Relaxed structures: Sr2AlTaO6

In Sr2AlTaO6, one Ta atom in 4 was replaced by Fe, Cu or Au. All runs used one cell of 40 atoms, in which the atoms and the lattice relaxed.

Fe substituting for Ta in Sr2AlTaO6 (Fm-3m), 1 in 4, spin-polarized, relaxed in HSE06:
{"group": "Pm-3m", "cell": {"a": 7.724}, "sites": [["Al", "1a", 0, 0, 0], ["Al", "3c", 0, 0.5, 0.5], ["Fe", "1b", 0.5, 0.5, 0.5], ["O", "6e", 0, 0, 0.2469], ["O", "6f", 0.2589, 0.5, 0.5], ["O", "12h", 0, 0.2565, 0.5], ["Sr", "8g", 0.2555, 0.2555, 0.2555], ["Ta", "3d", 0, 0, 0.5]]}

Cu substituting for Ta in Sr2AlTaO6 (Fm-3m), 1 in 4, relaxed in HSE06:
{"group": "Pm-3m", "cell": {"a": 7.731}, "sites": [["Al", "1a", 0, 0, 0], ["Al", "3c", 0, 0.5, 0.5], ["Cu", "1b", 0.5, 0.5, 0.5], ["O", "6e", 0, 0, 0.2473], ["O", "6f", 0.2569, 0.5, 0.5], ["O", "12h", 0, 0.2566, 0.5], ["Sr", "8g", 0.2565, 0.2565, 0.2565], ["Ta", "3d", 0, 0, 0.5]]}

Au substituting for Ta in Sr2AlTaO6 (Fm-3m), 1 in 4, relaxed in HSE06:
40
Lattice="7.7725 -0.0026 0.0092 0.0026 -7.7578 -0.0026 -0.0092 -0.0026 -7.7749" pbc="T T T"
O 5.846 -7.708 -7.766
O 0.041 -5.846 -7.738
O 1.97 -3.832 -7.749
O 3.924 -1.98 -7.666
O 0.001 -0.043 -5.86
O 3.872 -7.651 -5.795
Sr 1.949 -5.808 -5.833
Sr 5.807 -5.811 -5.804
O 3.923 -4.05 -5.849
O 7.738 -3.84 -5.789
Sr 1.927 -1.962 -5.837
Sr 5.792 -1.963 -5.805
O 3.703 -1.922 -4.051
Al 3.882 -7.758 -3.889
Ta 7.768 -7.76 -3.884
O 1.976 -7.64 -3.881
O 7.648 -5.781 -3.923
O 1.919 -4.064 -3.928
Au 3.881 -3.879 -3.888
Al 7.767 -3.881 -3.883
O 0.113 -1.978 -3.852
O 5.785 -0.119 -3.895
O 5.842 -3.694 -3.847
O 4.058 -5.837 -3.724
Sr 1.97 -5.796 -1.97
O 0.023 -3.919 -1.986
Sr 1.954 -1.948 -1.971
O 3.889 -0.108 -1.98
O 7.76 -7.716 -1.915
Sr 5.834 -5.797 -1.938
O 3.839 -3.708 -1.927
Sr 5.812 -1.951 -1.942
O 3.837 -5.779 -0.11
Ta 3.886 -7.757 -0.002
Al 7.773 -7.758 0.003
Al 3.885 -3.878 0
O 5.791 -3.927 -0.027
Ta 7.771 -3.879 0.004
O 7.72 -1.912 -0.038
O 1.915 -0.05 -0.01
